Relaxed surfaces of Hf4N (Pm-3m)

Miller indices refer to the conventional cell with roughly a = 4.5 Å. A slab's termination, or an adsorbate's site, needn't be the most stable one. Unless it was free, the lattice is the bulk crystal's, which may come from another functional.

A (111) slab with H added as an adsorbate (1 H, 32 Hf and 8 N atoms), relaxed in RPBE with the first 21 atoms held:
41
Lattice="6.4261 0 0 0 11.1304 0 0 0 25.4938" pbc="T T F"
N 0 11.11 7.223
Hf 1.71 1.025 7.578
Hf 4.716 1.025 7.578
Hf 3.213 3.705 7.644
Hf 0 3.77 7.649
Hf 0 9.097 7.586
Hf 1.56 6.478 7.664
Hf 4.867 6.478 7.664
Hf 3.213 9.199 7.659
N 3.213 1.901 8.939
N 0 7.373 8.953
Hf 0 11.127 9.979
Hf 3.213 5.567 10.103
Hf 3.213 11.125 10.143
Hf 1.592 2.784 10.206
Hf 4.834 2.784 10.206
Hf 0 5.538 10.222
Hf 1.618 8.358 10.167
Hf 4.808 8.358 10.167
N 0 3.694 11.516
N 3.213 9.291 11.477
Hf 0 1.852 12.84
Hf 1.597 4.632 12.831
Hf 4.829 4.632 12.831
Hf 3.213 7.446 12.779
Hf 1.618 10.197 12.788
Hf 4.808 10.197 12.788
Hf 0 7.413 12.855
Hf 3.213 1.867 13.056
N 3.213 5.623 14.064
N 0 11.069 14.057
Hf 0 3.724 15.305
Hf 1.611 6.548 15.332
Hf 4.816 6.548 15.331
Hf 0 9.214 15.348
Hf 3.213 9.243 15.32
Hf 1.494 0.809 15.418
Hf 4.932 0.809 15.418
Hf 3.213 3.924 15.419
N 3.213 1.883 15.595
H 0 7.395 16.46

A (111) slab with H added as an adsorbate (1 H, 32 Hf and 8 N atoms), relaxed in RPBE with the first 21 atoms held:
41
Lattice="6.4261 0 0 0 11.1304 0 0 0 25.4938" pbc="T T F"
N 0 11.11 7.223
Hf 1.71 1.025 7.578
Hf 4.716 1.025 7.578
Hf 3.213 3.705 7.644
Hf 0 3.77 7.649
Hf 0 9.097 7.586
Hf 1.56 6.478 7.664
Hf 4.867 6.478 7.664
Hf 3.213 9.199 7.659
N 3.213 1.901 8.939
N 0 7.373 8.953
Hf 0 11.127 9.979
Hf 3.213 5.567 10.103
Hf 3.213 11.125 10.143
Hf 1.592 2.784 10.206
Hf 4.834 2.784 10.206
Hf 0 5.538 10.222
Hf 1.618 8.358 10.167
Hf 4.808 8.358 10.167
N 0 3.694 11.516
N 3.213 9.291 11.477
Hf 6.423 1.862 12.849
Hf 1.583 4.622 12.83
Hf 4.818 4.622 12.817
Hf 3.211 7.445 12.765
Hf 1.634 10.211 12.789
Hf 4.813 10.192 12.789
Hf 6.422 7.418 12.907
Hf 3.22 1.859 12.998
N 3.193 5.6 14.034
N 0 11.088 14.054
Hf 6.416 3.798 15.342
Hf 1.702 6.526 15.342
Hf 4.77 6.498 15.281
Hf 0.073 9.313 15.341
Hf 4.929 0.831 15.416
Hf 1.516 0.863 15.407
Hf 3.215 3.883 15.412
Hf 3.22 9.205 15.365
N 3.228 1.879 15.816
H 1.603 8.338 16.449

A (111) slab with H added as an adsorbate (1 H, 32 Hf and 8 N atoms), relaxed in RPBE with the first 21 atoms held:
41
Lattice="6.4261 0 0 0 11.1304 0 0 0 25.4938" pbc="T T F"
N 0 11.11 7.223
Hf 1.71 1.025 7.578
Hf 4.716 1.025 7.578
Hf 3.213 3.705 7.644
Hf 0 3.77 7.649
Hf 0 9.097 7.586
Hf 1.56 6.478 7.664
Hf 4.867 6.478 7.664
Hf 3.213 9.199 7.659
N 3.213 1.901 8.939
N 0 7.373 8.953
Hf 0 11.127 9.979
Hf 3.213 5.567 10.103
Hf 3.213 11.125 10.143
Hf 1.592 2.784 10.206
Hf 4.834 2.784 10.206
Hf 0 5.538 10.222
Hf 1.618 8.358 10.167
Hf 4.808 8.358 10.167
N 0 3.694 11.516
N 3.213 9.291 11.477
Hf 1.596 4.628 12.822
Hf 4.831 4.628 12.822
Hf 3.213 7.45 12.771
Hf 1.623 10.203 12.789
Hf 4.803 10.203 12.789
Hf 0 1.865 12.865
Hf 0 7.414 12.876
Hf 3.213 1.862 13.013
N 3.213 5.618 14.045
N 0 11.086 14.04
Hf 0 3.795 15.329
Hf 1.638 6.509 15.329
Hf 4.788 6.509 15.328
Hf 3.213 9.207 15.342
Hf 0 9.261 15.327
Hf 1.503 0.814 15.442
Hf 4.924 0.814 15.442
Hf 3.213 3.894 15.394
N 3.213 1.87 15.698
H 0 10.993 16.601

A (111) slab (32 Hf and 8 N atoms), relaxed in RPBE with the first 21 atoms held:
40
Lattice="6.4261 0 0 0 11.1304 0 0 0 25.4938" pbc="T T F"
N 0 11.11 7.223
Hf 1.71 1.025 7.578
Hf 4.716 1.025 7.578
Hf 3.213 3.705 7.644
Hf 0 3.77 7.649
Hf 0 9.097 7.586
Hf 1.56 6.478 7.664
Hf 4.867 6.478 7.664
Hf 3.213 9.199 7.659
N 3.213 1.901 8.939
N 0 7.373 8.953
Hf 0 11.127 9.979
Hf 3.213 5.567 10.103
Hf 3.213 11.125 10.143
Hf 1.592 2.784 10.206
Hf 4.834 2.784 10.206
Hf 0 5.538 10.222
Hf 1.618 8.358 10.167
Hf 4.808 8.358 10.167
N 0 3.694 11.516
N 3.213 9.291 11.477
Hf 0 1.862 12.849
Hf 1.595 4.627 12.825
Hf 4.831 4.627 12.825
Hf 3.213 7.446 12.767
Hf 1.621 10.199 12.787
Hf 4.805 10.199 12.787
Hf 0 7.42 12.892
Hf 3.213 1.858 13.011
N 3.213 5.611 14.038
N 0 11.088 14.053
Hf 0 3.791 15.332
Hf 1.657 6.512 15.328
Hf 4.77 6.512 15.327
Hf 3.213 9.214 15.345
Hf 1.504 0.833 15.415
Hf 4.922 0.833 15.415
Hf 3.213 3.891 15.407
Hf 0 9.286 15.351
N 3.213 1.878 15.778
